Relaxed structures from a DFT study of perovskite SrHfO3 with 1 Ca for Hf and 1 O vacancy in 8 formula units; lowest arrangement found, stress-free

They can include metastable forms, forms that only their symmetry keeps from distorting, and reference structures, such as a clean host or a free molecule. Many lattices were held, and may come from another functional. Learned potentials proposed many of the starting structures, and made any amorphous part.

A crystal, started in the perovskite structure (1 Ca, 7 Hf, 23 O and 8 Sr atoms), relaxed in PBEsol with the lattice free:
39
Lattice="8.1932 0.0095 -0.0062 0.0095 8.1573 0.0372 -0.0063 0.0372 8.195" pbc="T T T"
Sr 4.044 0.116 0.088
Sr 4.09 4.326 0.124
O 2.343 6.559 0.078
O 4.043 2.255 1.678
O 1.726 4.071 1.692
O 6.381 4.107 1.679
O 8.115 6.431 1.735
Hf 1.996 2.033 1.99
Hf 6.093 2.093 1.976
Hf 2.006 6.147 2.028
Hf 6.081 6.13 2.014
O 5.883 0.029 2.262
O 8.14 1.844 2.27
O 4.056 5.791 2.3
O 2.261 0.031 2.369
Sr 8.072 7.968 3.843
Sr 8.15 4.035 3.884
Sr 4.155 0.201 4.046
O 5.824 2.397 4.027
O 1.528 5.923 3.996
O 6.44 5.86 4.041
O 2.237 2.277 4.09
Sr 4.072 4.286 4.25
O 4.137 6.512 5.629
O 6.445 0.085 5.729
O 0.001 2.375 5.931
Hf 6.109 2.079 6.081
Ca 2.018 6.158 6.14
Hf 6.084 6.204 6.101
O 4.019 1.588 6.219
Hf 2.067 2.257 6.157
O 5.784 4.125 6.361
O 2.451 4.07 6.499
O 8.056 6.097 6.598
O 1.77 1.621 8.1
O 6.314 1.813 8.123
Sr 8.107 4.155 8.076
Sr 8.061 8.098 8.134
O 5.712 6.441 8.174

A crystal, started in the perovskite structure (1 Ca, 7 Hf, 23 O and 8 Sr atoms), relaxed in r2SCAN+rVV10 with the lattice free:
39
Lattice="8.2069 0.0109 -0.0059 0.0109 8.1589 0.0241 -0.0059 0.024 8.2032" pbc="T T T"
Sr 4.061 0.106 0.078
Sr 4.093 4.322 0.108
O 2.346 6.549 0.071
O 4.051 2.251 1.696
O 1.753 4.071 1.691
O 6.38 4.109 1.685
O 8.134 6.414 1.73
Hf 2.002 2.033 1.987
Hf 6.104 2.096 1.975
Hf 2.01 6.15 2.02
Hf 6.099 6.131 2.008
O 8.155 1.856 2.249
O 5.911 0.031 2.251
O 4.069 5.825 2.295
O 2.249 0.032 2.365
Sr 8.165 4.039 3.904
Sr 8.094 7.994 3.856
Sr 4.162 0.171 4.036
O 5.849 2.382 4.027
O 1.558 5.921 3.991
O 6.444 5.87 4.036
O 2.229 2.266 4.09
Sr 4.064 4.274 4.229
O 6.435 0.073 5.747
O 4.145 6.501 5.65
O 0 2.316 5.93
Hf 6.112 2.067 6.082
Ca 2.022 6.158 6.138
Hf 6.096 6.194 6.097
O 4.023 1.591 6.215
Hf 2.066 2.237 6.158
O 5.806 4.113 6.351
O 2.419 4.055 6.498
O 8.07 6.09 6.571
O 1.785 1.611 8.106
O 6.311 1.814 8.127
Sr 8.129 4.151 8.084
Sr 8.072 8.099 8.138
O 5.742 6.421 8.173

A crystal, started in the perovskite structure (1 Ca, 7 Hf, 23 O and 8 Sr atoms), relaxed in LDA with the lattice free:
39
Lattice="8.1192 0.0114 -0.0071 0.0115 8.0837 0.0411 -0.0071 0.0412 8.1225" pbc="T T T"
Sr 4.009 0.123 0.098
Sr 4.055 4.294 0.127
O 2.322 6.515 0.075
O 4.007 2.244 1.646
O 1.698 4.036 1.668
O 6.344 4.072 1.651
O 8.044 6.389 1.726
Hf 1.978 2.016 1.971
Hf 6.04 2.078 1.96
Hf 1.989 6.09 2.012
Hf 6.028 6.076 2
O 5.822 0.031 2.253
O 8.068 1.82 2.274
O 4.02 5.722 2.278
O 2.255 0.03 2.357
Sr 8.076 3.991 3.841
Sr 8.005 7.887 3.815
Sr 4.116 0.218 4.015
O 5.755 2.396 3.992
O 6.386 5.795 4.01
O 1.512 5.856 3.967
O 2.234 2.269 4.053
Sr 4.025 4.257 4.225
O 4.094 6.462 5.57
O 6.39 0.089 5.661
O -0.001 2.367 5.87
Hf 6.051 2.066 6.027
Hf 6.027 6.153 6.049
Hf 2.048 2.239 6.104
Ca 2.001 6.11 6.087
O 3.984 1.57 6.174
O 5.722 4.095 6.322
O 2.431 4.043 6.452
O 7.987 6.048 6.546
O 1.741 1.606 8.032
Sr 8.038 4.11 7.991
O 6.272 1.791 8.052
O 5.656 6.401 8.103
Sr 7.993 8.023 8.057
